Relaxed structures from a DFT study of the reaction PH3(g) + Cl* → PH2* + HCl(g) (exchange with a surface group; the two bonds swap partners) at a surface Ge atom on Cl-covered Ge(111)

They can include metastable forms and reference structures, such as a clean host or a free molecule. Learned potentials proposed many of the starting structures, and made any amorphous part.

A slab (Cl8Ge72H11P), relaxed in r2SCAN+rVV10 with the first 27 atoms held:
92
Lattice="12.0007 0 0 -6.0004 10.3929 0 0 0 32.5" pbc="T T F"
H 0 0 6
H 4 0 6
H 8.001 0 6
H -2 3.464 6
H 2 3.464 6
H 6 3.464 6
H -4 6.929 6
H 0 6.929 6
H 4 6.929 6
Ge 0 0 7.54
Ge 4 0 7.54
Ge 8.001 0 7.54
Ge -2 3.464 7.54
Ge 2 3.464 7.54
Ge 6 3.464 7.54
Ge -4 6.929 7.54
Ge 0 6.929 7.54
Ge 4 6.929 7.54
Ge 0 2.309 8.357
Ge 4 2.309 8.357
Ge 8.001 2.309 8.357
Ge -2 5.774 8.357
Ge 2 5.774 8.357
Ge 6 5.774 8.357
Ge -4 9.238 8.357
Ge 0 9.238 8.357
Ge 4 9.238 8.357
Ge 0.003 2.309 10.794
Ge 4.003 2.309 10.794
Ge 8.003 2.308 10.793
Ge -1.996 5.772 10.794
Ge 2.003 5.773 10.794
Ge 6.002 5.772 10.794
Ge -3.998 9.237 10.797
Ge 0.002 9.237 10.794
Ge 4.002 9.237 10.794
Ge 2.005 1.154 11.612
Ge 6.005 1.153 11.609
Ge 10.005 1.153 11.609
Ge 0.005 4.616 11.612
Ge 4.004 4.617 11.612
Ge 8.005 4.617 11.61
Ge -1.995 8.08 11.612
Ge 2.004 8.082 11.61
Ge 6.003 8.08 11.612
Ge 2.008 1.157 14.059
Ge 6.007 1.152 14.054
Ge 10.007 1.152 14.054
Ge 0.011 4.615 14.058
Ge 4.004 4.616 14.058
Ge 8.007 4.615 14.055
Ge -1.988 8.075 14.06
Ge 2.006 8.08 14.055
Ge 6.002 8.076 14.059
Ge -1.991 3.461 14.875
Ge 2.01 3.464 14.894
Ge 6.007 3.461 14.875
Ge -3.993 6.925 14.873
Ge 0.015 6.921 14.885
Ge 4.002 6.922 14.884
Ge -5.99 10.388 14.869
Ge -1.992 10.387 14.87
Ge 2.008 10.389 14.876
Ge 8.011 -0.001 17.327
Ge -1.989 3.461 17.326
Ge 2.01 3.507 17.348
Ge 6.009 3.463 17.326
Ge -3.991 6.926 17.323
Ge 0.048 6.911 17.334
Ge 3.973 6.912 17.333
Ge -5.989 10.39 17.316
Ge -1.99 10.389 17.317
Ge 0.021 2.307 18.09
Ge 4.003 2.306 18.089
Ge 8.011 2.308 18.103
Ge -1.978 5.777 18.084
Ge 5.999 5.778 18.086
Ge -3.988 9.235 18.097
Ge 0.01 9.229 18.091
Ge 4.015 9.23 18.09
Ge 2.013 5.782 18.248
Cl -1.978 5.773 20.25
Cl 0.004 2.272 20.255
Cl 4.034 2.262 20.255
Cl 8.015 2.309 20.26
Cl 5.987 5.773 20.251
Cl -3.985 9.228 20.254
Cl 0.009 9.224 20.252
Cl 4.03 9.238 20.25
P 2.022 5.943 20.571
H 3.009 4.926 20.682
H 0.946 5.021 20.683
